Relaxed surfaces of LaIrO3 (Pnma)

Miller indices refer to the conventional cell with roughly a = 6.0 Å, b = 8.0 Å, c = 5.5 Å. A slab's termination, or an adsorbate's site, needn't be the most stable one. Unless it was free, the lattice is the bulk crystal's, which may come from another functional.

A (113) slab (28 Ir, 28 La and 84 O atoms), relaxed in r2SCAN with the first 54 atoms held:
140
Lattice="9.8806 0 0 0.6774 15.2037 0 0 0 28.0277" pbc="T T F"
O 3.455 4.366 11.79
O 8.087 6.857 12.053
La 1.339 1.462 12.164
O 8.059 13.998 12.23
O 6.327 4.401 12.256
O 5.214 7.143 12.423
La 6.618 9.152 12.392
O 6.299 11.542 12.432
Ir 8.121 0.718 12.58
Ir 3.519 8.32 12.58
O 0.74 5.098 12.728
O 1.824 9.497 12.738
La 0.421 7.487 12.769
O 8.861 2.641 12.931
O 0.711 12.239 12.905
La 5.7 15.177 12.997
O 8.832 9.782 13.107
Ir 6.7 6.111 13.428
O 3.584 12.273 13.371
Ir 2.098 13.713 13.428
O 10.493 15.152 13.485
O 4.568 2.439 13.748
O 4.539 9.58 13.925
La 8.377 12.249 13.859
O 3.485 15.187 13.951
O 1.695 2.725 14.118
La 3.098 4.734 14.087
O 2.78 7.124 14.127
Ir 9.881 3.902 14.275
Ir 5.279 11.504 14.275
O 7.101 0.68 14.423
O 8.186 5.079 14.433
La 6.782 3.07 14.464
O 7.073 7.821 14.6
O 6.019 13.428 14.626
La 2.181 10.759 14.692
O 5.313 5.365 14.802
Ir 3.181 1.693 15.123
O 9.945 7.856 15.066
Ir 8.46 9.295 15.123
O 6.974 10.735 15.18
O 1.726 13.226 15.443
O 1.02 5.163 15.62
La 4.858 7.831 15.554
O 9.847 10.769 15.645
La 9.46 0.317 15.782
O 9.141 2.707 15.822
O 8.734 13.511 15.813
Ir 1.76 7.086 15.97
Ir 7.039 14.688 15.97
O 4.666 0.661 16.128
O 4.259 11.466 16.118
La 3.94 13.856 16.159
O 2.499 9.01 16.321
O 1.554 9.797 7.804
La 5.877 13.239 7.994
Ir 2.678 11.426 8.079
O 4.317 10.513 8.234
O 1.048 12.342 8.181
O 4.677 0.289 8.471
La 9.362 10.339 8.82
O 1.844 0.577 8.923
O 4.913 7.876 8.892
O 3.826 13.08 8.914
Ir 5.809 9.651 8.95
O 6.768 11.451 9.144
Ir 0.157 1.237 9.249
O 8.514 2.478 9.244
La 3.107 3 9.199
O 7.839 13.878 9.193
O 3.027 5.311 9.265
La 2.733 8.512 9.423
La 6.7 1.072 9.486
O 7.458 5.785 9.653
O 5.342 3.327 9.754
O 7.303 8.854 9.864
Ir 4.006 14.899 9.916
O 10.116 5.978 10
Ir 8.668 7.297 10.117
La 5.222 5.898 10.253
La 10.421 13.476 10.265
O 10.079 8.857 10.494
O 1.721 11.215 10.521
O 1.197 3.342 10.574
O 8.911 11.666 10.696
O 9.011 0.513 10.792
Ir 7.165 12.762 10.776
La 8.628 4.188 10.904
Ir 1.848 5.2 10.931
O 5.438 13.907 10.982
O 3.564 1.424 11.104
La 3.97 11.796 11.105
O 4.258 9.47 11.153
O 2.554 7.102 11.277
O 2.541 14.218 11.379
O 6.416 1.508 11.717
Ir 4.916 2.937 11.733
Ir 10.289 10.536 11.789
O 3.42 3.342 16.315
O 1.854 1.016 16.432
La 8.48 6.366 16.386
O 6.257 3.276 16.76
Ir 4.841 4.783 16.804
Ir 10.203 12.487 16.834
O 3.446 6.337 16.913
La 1.152 3.379 17.211
O 8.122 9.093 17.167
O 7.33 0.662 17.329
O 6.217 6.142 17.282
La 6.663 11.035 17.511
O 6.33 13.428 17.532
Ir 7.993 2.612 17.614
O 0.603 7.249 17.602
Ir 3.56 10.314 17.667
O 5.306 8.888 17.768
O 1.863 11.461 17.773
O 8.705 4.489 17.928
O 10.475 14.248 17.976
La 0.463 9.67 18.164
La 4.881 1.819 18.252
O 8.827 11.902 18.302
O 9.671 1.695 18.438
Ir 7.111 8.123 18.7
O 4.395 4.425 18.808
O 4.503 11.678 18.804
Ir 4.76 13.651 18.912
La 8.295 14.227 18.901
Ir 1.108 0.37 19.005
La 3.787 7.285 19.106
O 2.667 9.244 19.116
O 6.844 2.593 19.284
La 6.847 4.943 19.303
Ir 0.496 6.534 19.439
O 3.131 14.367 19.416
O 5.997 15.067 19.445
O 8.755 7.551 19.453
Ir 2.676 3.599 19.659
O 1.981 5.438 19.747
O 2.108 1.867 19.849
O 5.945 7.148 19.958

A (211) slab (20 Ir, 20 La and 60 O atoms), relaxed in r2SCAN with the first 37 atoms held:
100
Lattice="9.6186 0 0 3.4506 10.7417 0 0 0 28.0819" pbc="T T F"
O 7.132 10.088 11.814
O 8.894 1.922 11.9
O 5.419 7.769 12.213
La 11.55 10.429 12.332
Ir 4.993 0.772 12.541
Ir 6.718 6.143 12.541
La 1.886 1.858 12.749
O 8.017 4.518 12.869
O 4.542 10.365 13.181
O 6.304 2.199 13.268
O 3.208 4.18 13.383
La 3.612 6.766 13.454
O 8.03 7.377 13.561
O 9.351 10.027 13.696
Ir 8.26 2.649 13.773
Ir 9.985 8.019 13.773
O 10.619 6.012 13.85
O 11.941 8.662 13.985
La 6.74 9.273 14.092
O 3.694 1.117 14.163
O 10.216 3.099 14.278
O 5.81 5.674 14.364
O 8.503 0.779 14.677
La 5.015 3.439 14.797
Ir 1.909 4.525 15.005
Ir 3.634 9.896 15.005
La 8.421 5.61 15.213
O 4.933 8.27 15.333
O 7.626 3.375 15.646
O 3.22 5.951 15.732
O 9.742 7.932 15.847
La 10.146 10.518 15.918
O 1.495 0.388 16.025
Ir 3.451 1.03 16.237
O 2.816 3.037 16.16
Ir 5.176 6.401 16.237
O 7.535 9.764 16.315
O 6.371 5.749 7.74
O 1.38 2.839 8.365
La 1.748 5.107 8.366
O 3.146 7.449 8.492
La 3.622 9.908 8.644
O 8.282 10.695 8.734
O 5.913 2.384 8.943
Ir 7.638 5.441 8.91
O 8.585 1.218 9.035
O 10.853 9.378 8.998
Ir 6.712 0.596 9.148
La 3.571 1.886 9.135
O 3.703 4.439 9.298
O 10.104 6.619 9.438
O 5.766 8.913 9.454
La 4.978 6.632 9.752
O 8.752 4.156 9.938
Ir 9.865 2.42 10.021
La 8.367 8.811 10.036
Ir 11.557 7.827 10.134
O 1.53 0.762 10.247
O 7.596 6.476 10.714
O 3.282 9.237 10.824
O 6.16 0.128 11.009
La 6.749 3.104 10.961
O 1.491 3.682 11.091
Ir 3.423 4.295 11.331
O 2.756 6.261 11.264
Ir 5.207 9.649 11.303
O 4.078 2.274 11.402
O 5.38 4.949 11.539
La 9.8 5.627 11.673
O 10.163 8.148 11.702
O 5.395 1.671 16.447
La 9.676 2.208 16.57
O 10.271 5.002 16.575
O 7.083 6.769 16.814
O 12.364 9.463 16.757
La 11.563 7.293 17.246
O 5.388 4.571 17.264
Ir 8.353 8.202 17.477
Ir 6.637 2.857 17.578
La 5.182 9.399 17.689
O 7.776 1.146 17.886
O 4.525 7.192 17.96
O 9.719 9.599 18.169
O 2.995 1.08 18.299
La 3.519 3.692 18.461
O 1.142 2.998 18.58
O 7.852 4.115 18.588
Ir 9.683 4.792 18.552
O 8.991 6.655 18.68
O 1.955 5.474 18.9
O 7.058 8.631 19.026
La 6.406 6.146 19.068
O 5.458 2.389 19.169
Ir 11.394 10.228 19.165
La 4.874 0.189 19.393
Ir 1.181 1.2 19.384
O 9.447 0.23 20.01
O 4.151 5.675 20.134
Ir 2.635 6.845 20.152
O 11.645 8.55 20.155

A (111) slab (12 Ir, 12 La and 36 O atoms), relaxed in r2SCAN with the first 24 atoms held:
60
Lattice="8.0272 0 0 3.6953 8.8804 0 0 0 26.4454" pbc="T T F"
Ir 4.332 1.736 11.25
Ir 8.346 1.736 11.25
O 8.647 6.557 11.392
O 2.317 1.168 11.482
O 8.86 3.64 11.876
La 6.572 7.857 12.319
O 6.347 5.123 12.442
La 10.42 7.777 12.479
O 4.075 3.264 12.623
O 4.951 0.495 12.814
Ir 4.332 5.275 13.036
Ir 8.346 5.275 13.036
O 8.044 1.175 13.258
O 4.589 7.286 13.45
La 6.271 2.774 13.594
O 2.317 5.427 13.631
La 2.091 2.693 13.754
O 7.831 6.91 14.196
O 2.652 0.502 14.591
O 8.044 3.994 14.681
Ir 4.332 8.814 14.822
Ir 8.346 8.814 14.822
O 4.951 4.754 14.964
O 10.344 8.246 15.053
O 4.18 8.435 8.07
O 4.084 5.349 8.597
La 6.666 0.73 8.814
O 9.963 7.054 8.919
O 7.807 5.114 8.989
La 2.309 0.679 9.054
O 8.632 2.264 9.266
Ir 3.919 7.052 9.538
O 3.791 2.771 9.582
Ir 8.053 6.971 9.551
La 1.987 4.465 9.741
O 4.598 0.184 9.892
La 5.717 4.544 10.025
O 5.958 7.193 10.064
O 11.521 8.754 10.654
O 6.336 2.274 10.876
O 3.619 5.736 11.158
O 5.228 1.764 15.412
La 3.008 6.051 16.038
O 2.64 3.224 16.078
La 6.698 6.035 16.127
O 8.366 1.378 16.279
O 4.903 7.622 16.359
Ir 4.696 3.318 16.576
Ir 8.56 3.383 16.597
O 7.992 8.168 16.72
O 8.849 5.307 17.036
La 2.614 0.828 17.115
O 6.667 3.364 17.148
La 6.294 0.607 17.369
O 4.45 4.895 17.789
O 4.461 1.912 18.003
O 10.455 7.267 18.194
Ir 9.079 6.135 18.779
Ir 5.731 5.455 18.997
O 7.428 5.623 19.439

A (113) slab (28 Ir, 28 La and 84 O atoms), relaxed in r2SCAN with the first 53 atoms held:
140
Lattice="9.8806 0 0 0.6774 15.2037 0 0 0 27.7074" pbc="T T F"
Ir 9.881 3.902 11.737
Ir 5.279 11.504 11.737
O 7.101 0.68 11.885
La 6.782 3.07 11.926
O 8.186 5.079 11.895
O 7.073 7.821 12.062
O 6.019 13.428 12.087
La 2.181 10.759 12.154
O 5.313 5.365 12.264
O 9.945 7.856 12.528
Ir 3.181 1.693 12.585
Ir 8.46 9.295 12.585
O 6.974 10.735 12.642
O 1.726 13.226 12.905
La 4.858 7.831 13.015
O 1.02 5.163 13.082
O 9.847 10.769 13.107
La 9.46 0.317 13.244
O 9.141 2.707 13.284
O 8.734 13.511 13.274
Ir 1.76 7.086 13.432
Ir 7.039 14.688 13.432
O 4.666 0.661 13.59
O 4.259 11.466 13.58
La 3.94 13.856 13.62
O 3.553 3.404 13.757
La 8.542 6.342 13.849
O 2.499 9.01 13.782
O 1.794 0.947 13.959
O 6.426 3.438 14.223
Ir 4.94 4.878 14.28
O 3.455 6.317 14.337
Ir 10.219 12.48 14.28
O 8.087 8.808 14.6
La 1.339 3.414 14.71
O 7.381 0.745 14.777
O 6.327 6.352 14.802
La 6.618 11.103 14.939
O 5.214 9.094 14.969
O 6.299 13.493 14.979
Ir 8.121 2.669 15.127
Ir 3.519 10.271 15.127
O 0.74 7.049 15.275
La 0.421 9.439 15.315
O 1.824 11.448 15.285
La 5.023 1.924 15.544
O 8.861 4.593 15.477
O 0.711 14.19 15.452
O 8.832 11.733 15.654
O 3.584 14.224 15.918
Ir 1.421 0.46 15.975
O 9.816 1.9 16.032
Ir 6.7 8.062 15.975
O 1.277 11.44 7.785
Ir 6.808 11.835 8.222
O 5.31 12.933 8.157
O 0.965 3.548 8.284
O 8.443 10.956 8.28
O 9.222 0.781 8.423
La 10.143 13.651 8.414
O 3.836 4.171 8.541
O 4.366 9.296 8.621
La 3.432 11.371 8.6
O 3.787 1.35 8.841
La 8.604 4.335 8.846
Ir 2.187 4.936 8.843
O 2.494 6.895 8.918
Ir 10.021 10.432 9.049
O 2.473 14.208 8.973
Ir 4.977 2.874 9.287
O 6.386 1.424 9.363
La 1.486 1.482 9.423
O 8.067 6.68 9.404
La 6.545 8.817 9.583
O 8.089 14.061 9.703
O 6.441 4.317 9.772
La 5.492 14.733 9.875
O 5.1 7.062 9.995
O 1.81 9.681 9.965
Ir 8.106 0.72 10.095
Ir 3.438 8.26 10.071
O 6.423 11.227 10.076
O 0.632 5.16 10.196
La 0.343 7.534 10.209
O 8.829 2.69 10.423
O 8.828 9.512 10.529
O 0.747 12.4 10.499
O 3.597 12.329 10.805
O 9.864 0.067 10.935
Ir 6.712 6.077 10.89
Ir 2.096 13.799 10.939
O 4.484 2.615 11.301
La 8.379 12.245 11.32
O 2.906 0.027 11.403
O 4.472 9.6 11.381
O 1.703 2.725 11.536
La 3.134 4.743 11.607
O 2.674 7.102 11.612
La 8.303 14.018 16.221
O 4.518 4.388 16.282
O 2.834 1.831 16.52
O 2.782 9.076 16.532
O 4.429 11.562 16.468
La 3.077 6.757 16.584
O 1.572 4.668 16.737
O 7.215 2.764 17.014
Ir 9.724 5.822 16.982
Ir 5.177 13.433 17.005
O 7.971 6.871 17.087
O 5.386 7.401 17.27
O 6.854 9.7 17.272
La 2.017 12.62 17.382
La 6.477 5.029 17.46
Ir 3.097 3.567 17.62
O 6.846 12.469 17.553
Ir 6.308 1.192 18.001
O 1.495 15.185 17.999
O 8.101 0.431 18.088
La 9.457 2.386 18.171
La 4.313 9.91 18.236
Ir 8.019 11.048 18.219
O 5.778 14.924 18.253
O 4.631 2.358 18.377
O 9.036 4.682 18.548
O 9.38 9.656 18.476
O 3.886 13.329 18.522
O 3.296 5.353 18.701
O 10.092 7.055 18.7
O 2.098 10.626 18.75
La 3.018 0.622 18.754
Ir 1.156 8.859 18.838
Ir 9.66 14.021 18.824
O 1.741 2.898 19.083
La 7.417 8.055 19.076
O 9.027 12.37 19.12
O 2.704 7.954 19.322
La 1.287 5.268 19.634
O 5.973 6.058 19.573
Ir 4.315 6.989 19.584
O 5.359 8.638 19.973

A (113) slab (28 Ir, 28 La and 84 O atoms), relaxed in r2SCAN with the first 53 atoms held:
140
Lattice="9.8806 0 0 0.6774 15.2037 0 0 0 27.7074" pbc="T T F"
Ir 9.881 3.902 11.737
Ir 5.279 11.504 11.737
O 7.101 0.68 11.885
La 6.782 3.07 11.926
O 8.186 5.079 11.895
O 7.073 7.821 12.062
O 6.019 13.428 12.087
La 2.181 10.759 12.154
O 5.313 5.365 12.264
O 9.945 7.856 12.528
Ir 3.181 1.693 12.585
Ir 8.46 9.295 12.585
O 6.974 10.735 12.642
O 1.726 13.226 12.905
La 4.858 7.831 13.015
O 1.02 5.163 13.082
O 9.847 10.769 13.107
La 9.46 0.317 13.244
O 9.141 2.707 13.284
O 8.734 13.511 13.274
Ir 1.76 7.086 13.432
Ir 7.039 14.688 13.432
O 4.666 0.661 13.59
O 4.259 11.466 13.58
La 3.94 13.856 13.62
O 3.553 3.404 13.757
La 8.542 6.342 13.849
O 2.499 9.01 13.782
O 1.794 0.947 13.959
O 6.426 3.438 14.223
Ir 4.94 4.878 14.28
O 3.455 6.317 14.337
Ir 10.219 12.48 14.28
O 8.087 8.808 14.6
La 1.339 3.414 14.71
O 7.381 0.745 14.777
O 6.327 6.352 14.802
La 6.618 11.103 14.939
O 5.214 9.094 14.969
O 6.299 13.493 14.979
Ir 8.121 2.669 15.127
Ir 3.519 10.271 15.127
O 0.74 7.049 15.275
La 0.421 9.439 15.315
O 1.824 11.448 15.285
La 5.023 1.924 15.544
O 8.861 4.593 15.477
O 0.711 14.19 15.452
O 8.832 11.733 15.654
O 3.584 14.224 15.918
Ir 1.421 0.46 15.975
O 9.816 1.9 16.032
Ir 6.7 8.062 15.975
O 1.291 11.452 7.795
Ir 6.814 11.878 8.245
O 5.334 12.998 8.212
O 0.969 3.544 8.284
O 8.449 10.986 8.277
O 9.22 0.797 8.427
O 3.818 4.231 8.407
La 10.136 13.662 8.408
O 4.356 9.323 8.64
La 3.441 11.433 8.614
O 3.775 1.43 8.834
La 8.599 4.333 8.838
Ir 2.164 4.965 8.831
O 2.463 6.92 8.962
Ir 10.025 10.438 9.048
O 2.46 14.203 8.979
Ir 4.909 2.993 9.259
La 1.492 1.502 9.407
O 6.395 1.488 9.418
O 8.043 6.698 9.393
La 6.552 8.836 9.569
O 8.115 14.076 9.72
O 6.409 4.362 9.765
La 5.574 14.86 9.911
O 5.111 7.075 9.982
O 1.803 9.679 9.979
Ir 8.133 0.733 10.115
Ir 3.447 8.27 10.071
O 6.418 11.232 10.078
O 0.582 5.173 10.189
La 10.203 7.536 10.202
O 8.831 2.701 10.425
O 8.813 9.531 10.531
O 0.755 12.424 10.498
O 3.581 12.316 10.832
O 0.015 0.082 10.941
Ir 6.707 6.086 10.887
Ir 2.105 13.813 10.948
O 4.527 2.553 11.305
La 8.385 12.242 11.312
O 2.917 0.03 11.407
O 4.478 9.599 11.385
O 1.706 2.726 11.542
La 3.155 4.723 11.572
O 2.712 7.103 11.631
La 8.297 14.021 16.231
O 4.521 4.39 16.281
O 2.834 1.83 16.522
O 2.784 9.08 16.532
O 4.447 11.556 16.453
La 3.081 6.762 16.585
O 1.576 4.676 16.736
O 7.226 2.777 17.014
Ir 9.724 5.825 16.977
Ir 5.176 13.431 16.997
O 7.973 6.875 17.084
O 5.384 7.401 17.263
O 6.841 9.699 17.282
La 2.004 12.626 17.384
La 6.48 5.028 17.465
Ir 3.098 3.57 17.617
O 6.832 12.476 17.614
Ir 6.296 1.213 18.006
O 1.5 15.191 17.996
O 8.087 0.432 18.088
La 9.449 2.382 18.176
La 4.315 9.931 18.243
Ir 8.025 11.057 18.225
O 5.783 14.921 18.28
O 4.628 2.375 18.384
O 9.041 4.686 18.547
O 9.38 9.687 18.491
O 3.893 13.301 18.51
La 3.03 0.615 18.747
O 3.303 5.352 18.696
O 10.092 7.065 18.687
O 2.097 10.634 18.747
Ir 1.15 8.872 18.826
Ir 9.649 14.033 18.828
O 1.742 2.903 19.077
La 7.413 8.067 19.071
O 9.04 12.378 19.153
O 2.703 7.958 19.301
La 1.288 5.277 19.625
O 5.984 6.066 19.573
Ir 4.319 6.992 19.574
O 5.355 8.646 19.966

A (001) slab (8 Ir, 8 La and 24 O atoms), relaxed in r2SCAN:
40
Lattice="5.8969 0 0 0 7.928 0 0 0 25.842" pbc="T T F"
O 4.477 0.164 7.893
O 4.477 3.8 7.893
La 5.709 1.982 8.535
O 2.368 1.982 8.601
Ir 2.683 0.086 8.733
Ir 2.683 3.878 8.733
O 2.974 5.946 8.764
La 5.334 5.946 8.841
O 1.079 4.337 9.821
O 1.079 7.555 9.821
O 4.428 4.354 10.741
O 4.428 7.538 10.741
O 0.014 1.982 10.948
La 2.758 5.946 11.368
La 3.506 1.982 11.508
Ir 0.239 0.006 11.613
Ir 0.239 3.958 11.613
O 0.482 5.946 12.198
O 2.058 0.466 12.565
O 2.058 3.498 12.565
O 5.007 0.466 13.277
O 5.007 3.498 13.277
O 3.431 5.946 13.644
Ir 3.187 0.006 14.229
Ir 3.187 3.958 14.229
La 0.557 1.982 14.334
La 5.706 5.946 14.474
O 2.962 1.982 14.894
O 1.479 4.354 15.101
O 1.479 7.538 15.101
O 4.027 4.337 16.021
O 4.027 7.555 16.021
La 2.386 5.946 17.001
Ir 5.632 0.086 17.109
Ir 5.632 3.878 17.109
O 0.026 5.946 17.078
O 5.316 1.982 17.241
La 2.761 1.982 17.307
O 1.528 0.164 17.949
O 1.528 3.8 17.949

A (001) slab (8 Ir, 8 La and 24 O atoms), relaxed in r2SCAN:
40
Lattice="5.8969 0 0 0 7.928 0 0 0 25.842" pbc="T T F"
O 4.499 0.165 7.903
O 4.499 3.799 7.903
La 5.762 1.982 8.535
Ir 2.693 0.054 8.727
Ir 2.693 3.91 8.727
O 2.902 5.946 8.682
O 2.505 1.982 8.783
La 5.34 5.946 8.842
O 1.03 4.307 9.779
O 1.03 7.585 9.779
O 4.411 4.365 10.749
O 4.411 7.527 10.749
O 0.001 1.982 10.951
La 2.741 5.946 11.37
La 3.509 1.982 11.52
Ir 0.225 0.001 11.613
Ir 0.225 3.963 11.613
O 0.466 5.946 12.199
O 2.067 0.447 12.541
O 2.067 3.517 12.541
O 5.015 0.447 13.301
O 5.015 3.517 13.301
O 3.415 5.946 13.643
Ir 3.174 0.001 14.229
Ir 3.174 3.963 14.229
La 0.56 1.982 14.322
La 5.69 5.946 14.472
O 2.95 1.982 14.891
O 1.463 4.365 15.093
O 1.463 7.527 15.093
O 3.978 4.307 16.063
O 3.978 7.585 16.063
La 2.392 5.946 17
Ir 5.641 0.054 17.115
O 5.453 1.982 17.059
Ir 5.641 3.91 17.115
O 5.85 5.946 17.16
La 2.813 1.982 17.307
O 1.55 0.165 17.939
O 1.55 3.799 17.939

A (221) slab (20 Ir, 20 La and 60 O atoms), relaxed in r2SCAN with the first 38 atoms held:
100
Lattice="9.8806 0 0 3.5193 11.8761 0 0 0 27.3105" pbc="T T F"
O 3.862 3.068 11.528
O 6.297 4.772 11.583
O 3.582 5.954 11.718
La 7.7 9.885 11.747
O 9.169 5.129 11.885
O 4.537 0.288 12.215
La 9.624 0.777 12.211
O 10.929 11.701 12.16
Ir 7.782 3.723 12.57
Ir 4.602 9.661 12.57
La 5.94 6.669 12.929
O 11.028 7.158 12.926
O 8.155 7.622 12.981
O 6.395 2.317 13.256
O 2.102 1.492 13.422
La 11.384 9.437 13.394
O 9.268 2.674 13.558
O 1.822 4.378 13.613
Ir 6.023 0.283 13.655
Ir 2.842 6.221 13.655
O 3.862 8.064 13.698
O 6.297 9.768 13.753
La 4.181 3.005 13.917
O 3.582 10.95 13.888
O 9.169 10.124 14.054
O 7.41 4.82 14.33
O 4.537 5.284 14.385
La 9.624 5.772 14.381
Ir 1.082 2.781 14.74
Ir 7.782 8.719 14.74
O 7.508 0.277 15.096
La 5.94 11.665 15.099
O 4.636 0.741 15.151
O 6.395 7.313 15.426
La 7.865 2.556 15.563
O 2.102 6.487 15.592
O 9.268 7.67 15.728
O 11.703 9.374 15.783
O 1.18 1.331 8.071
La 2.963 2.761 8.416
O 4.754 8.782 8.727
O 5.631 3.401 9.12
O 9.926 3.807 9.09
La 5.228 11.067 9.057
O 3.006 4.831 9.26
Ir 9.689 1.854 9.447
O 5.539 6.133 9.378
O 9.944 11.46 9.411
O 7.107 9.773 9.517
O 3.587 0.954 9.623
La 7.816 4.74 9.62
Ir 6.374 7.95 9.612
O 12.64 11.787 9.565
La 3.184 7.499 9.898
O 10.898 6.756 10.085
O 8.105 7.18 10.082
Ir 4.66 4.649 10.419
Ir 11.295 10.637 10.394
La 5.919 1.536 10.573
O 1.26 2.278 10.789
O 8.156 2.54 10.82
La 1.469 4.643 11.139
O 5.348 8.267 11.295
O 10.028 9.252 11.282
O 2.942 9.517 11.365
O 5.308 11.288 11.443
Ir 2.841 1.254 11.497
Ir 9.557 7.259 11.45
Ir 12.705 11.235 15.808
O 0.436 1.133 15.861
O 9.901 4.039 15.937
Ir 6.08 5.261 15.912
O 2.721 2.983 15.976
La 4.222 8.012 16
O 5.53 3.327 16.219
O 4.348 10.256 16.643
La 9.581 10.917 16.629
O 7.555 9.735 16.682
Ir 11.002 7.826 16.868
Ir 4.164 2.143 17.179
O 7.617 5.33 17.21
O 3.009 0.439 17.487
La 2.569 4.985 17.471
O 4.96 5.819 17.533
O 12.053 11.765 17.726
Ir 9.335 4.42 17.812
O 8.696 2.479 17.875
La 8.249 7.635 17.863
O 10.262 6.222 17.998
O 2.809 7.71 17.963
La 0.959 1.42 18.235
O 10.24 9.193 18.203
Ir 6.325 10.515 18.293
Ir 7.184 1.34 18.391
O 5.435 1.649 18.445
O 1.129 3.694 18.69
Ir 5.51 7.167 18.717
La 12.764 9.842 18.779
O 6.062 8.856 19.036
O 4.796 11.244 19.365

A (221) slab (20 Ir, 20 La and 60 O atoms), relaxed in r2SCAN with the first 38 atoms held:
100
Lattice="9.8806 0 0 3.5193 11.8761 0 0 0 27.3105" pbc="T T F"
O 3.862 3.068 11.528
O 6.297 4.772 11.583
O 3.582 5.954 11.718
La 7.7 9.885 11.747
O 9.169 5.129 11.885
O 4.537 0.288 12.215
La 9.624 0.777 12.211
O 10.929 11.701 12.16
Ir 7.782 3.723 12.57
Ir 4.602 9.661 12.57
La 5.94 6.669 12.929
O 11.028 7.158 12.926
O 8.155 7.622 12.981
O 6.395 2.317 13.256
O 2.102 1.492 13.422
La 11.384 9.437 13.394
O 9.268 2.674 13.558
O 1.822 4.378 13.613
Ir 6.023 0.283 13.655
Ir 2.842 6.221 13.655
O 3.862 8.064 13.698
O 6.297 9.768 13.753
La 4.181 3.005 13.917
O 3.582 10.95 13.888
O 9.169 10.124 14.054
O 7.41 4.82 14.33
O 4.537 5.284 14.385
La 9.624 5.772 14.381
Ir 1.082 2.781 14.74
Ir 7.782 8.719 14.74
O 7.508 0.277 15.096
La 5.94 11.665 15.099
O 4.636 0.741 15.151
O 6.395 7.313 15.426
La 7.865 2.556 15.563
O 2.102 6.487 15.592
O 9.268 7.67 15.728
O 11.703 9.374 15.783
O 0.978 1.153 7.969
La 2.515 2.808 8.386
O 4.745 8.757 8.725
O 10.054 3.728 9.006
La 5.195 11.032 9.058
O 5.798 3.491 9.172
O 3.027 4.841 9.274
Ir 9.634 1.781 9.441
O 5.556 6.135 9.378
O 7.097 9.771 9.52
O 9.819 11.405 9.465
O 12.516 11.783 9.53
O 3.471 1.054 9.556
La 7.858 4.702 9.603
Ir 6.374 7.942 9.617
La 3.178 7.489 9.9
O 10.887 6.727 10.089
O 8.098 7.164 10.086
Ir 4.683 4.651 10.411
Ir 11.222 10.627 10.414
La 5.857 1.554 10.512
O 1.267 2.288 10.741
O 8.155 2.541 10.83
La 1.493 4.645 11.18
O 5.339 8.265 11.294
O 10.003 9.228 11.317
O 2.932 9.532 11.358
O 5.287 11.295 11.44
Ir 2.828 1.263 11.485
Ir 9.548 7.237 11.457
Ir 12.705 11.237 15.808
O 0.431 1.134 15.862
O 9.9 4.039 15.937
Ir 6.079 5.26 15.91
O 2.719 2.987 15.977
La 4.221 8.008 15.999
O 5.531 3.324 16.219
O 4.342 10.252 16.643
La 9.575 10.915 16.627
O 7.547 9.736 16.68
Ir 11 7.826 16.868
Ir 4.16 2.142 17.18
O 7.622 5.334 17.204
O 2.999 0.441 17.483
La 2.565 4.984 17.474
O 4.961 5.813 17.533
O 12.05 11.763 17.727
Ir 9.337 4.416 17.815
O 8.694 2.476 17.877
La 8.244 7.628 17.86
O 10.261 6.222 18
O 2.807 7.709 17.962
La 0.955 1.422 18.239
O 10.238 9.193 18.202
Ir 6.313 10.514 18.288
Ir 7.18 1.338 18.391
O 5.431 1.643 18.444
O 1.131 3.693 18.699
Ir 5.507 7.16 18.716
La 12.752 9.839 18.781
O 6.05 8.852 19.033
O 4.788 11.242 19.364

A (122) slab (20 Ir, 20 La and 60 O atoms), relaxed in r2SCAN with the first 42 atoms held:
100
Lattice="9.6186 0 0 -3.084 12.6193 0 0 0 27.064" pbc="T T F"
Ir 4.993 5.151 11.434
Ir -1.359 11.461 11.434
O 5.9 3.269 11.499
La 6.696 7.876 11.49
O -0.725 6.458 11.589
O 1.482 0.886 11.797
O 1.495 8.309 11.935
O 6.292 0.311 12.016
O 0.597 11.529 12.107
La 1.886 5.909 12.239
Ir 0.183 2.395 12.483
Ir 3.451 8.705 12.483
La 5.015 11.502 12.727
O 6.304 5.881 12.859
O 3.694 4.48 12.951
O 5.406 9.101 13.032
O 8.503 3.905 13.17
O -1.993 10.952 13.378
O 4.085 1.522 13.467
Ir -1.359 5.95 13.532
La 0.206 9.534 13.476
Ir 1.909 12.259 13.532
La 6.696 2.365 13.588
O 2.816 10.377 13.597
O 8.894 0.947 13.686
O -1.602 7.994 13.894
O 1.495 2.798 14.033
O 3.208 7.419 14.113
O 0.597 6.018 14.205
La 1.886 0.397 14.337
Ir 3.451 3.194 14.581
Ir 6.718 9.504 14.581
La 5.015 5.99 14.825
O 6.304 0.37 14.957
O 0.61 11.588 15.049
O 5.406 3.59 15.129
O 5.419 11.013 15.267
O 7.626 5.441 15.475
Ir 8.26 0.438 15.63
La 0.206 4.023 15.574
Ir 1.909 6.748 15.63
O 1.001 8.63 15.565
O 6.376 11.403 8.115
O 3.542 10.211 8.305
La -1.629 9.756 8.636
O 1.074 9.18 9.118
O -1.222 7.547 9.159
O 7.453 0.104 9.344
O 1.997 2.5 9.334
La 3.346 8.138 9.262
La 0.468 0.745 9.365
Ir 4.988 10.831 9.446
O 5.767 9.015 9.467
O -0.68 11.851 9.528
O 4.852 1.052 9.721
Ir 1.923 4.409 9.763
O 1.56 6.464 9.757
O 3.838 4.531 9.944
La 1.78 11.344 9.854
O 6.245 5.926 10.113
Ir 6.661 1.479 10.393
Ir 0.229 7.896 10.387
La 7.945 4.541 10.639
O 6.351 11.464 10.82
O 8.561 2.081 10.864
O 3.597 10.037 10.895
O -1.071 9.42 11.08
La 3.529 2.2 11.152
O 0.726 3.947 11.226
O 4.085 7.054 11.346
La 3.626 9.403 15.645
O 2.822 4.822 15.709
O 5.899 8.168 15.837
O 8.035 2.483 16.015
O 3.287 1.875 16.177
O -1.649 9.941 16.202
O 0.546 0.316 16.257
La -1.354 7.532 16.348
Ir 6.7 3.93 16.713
O 3.561 7.264 16.654
Ir 0.316 10.36 16.684
La 5.066 0.574 17.178
O 1.287 6.028 17.421
O 2.165 10.759 17.383
O 5.488 5.272 17.476
O 4.525 12.592 17.524
Ir 1.911 1.029 17.594
O 1.038 2.852 17.576
La 6.475 11.141 17.719
O -0.457 11.767 17.76
La 3.385 3.712 17.893
O 5.921 2.573 17.951
O 7.994 4.334 18.213
Ir -0.323 5.663 18.212
Ir 4.55 6.708 18.228
La 8.519 1.962 18.441
Ir 3.122 9.716 18.604
O 3.378 1.664 18.766
O 0.522 0.358 18.933
O 3.889 8.182 19.065
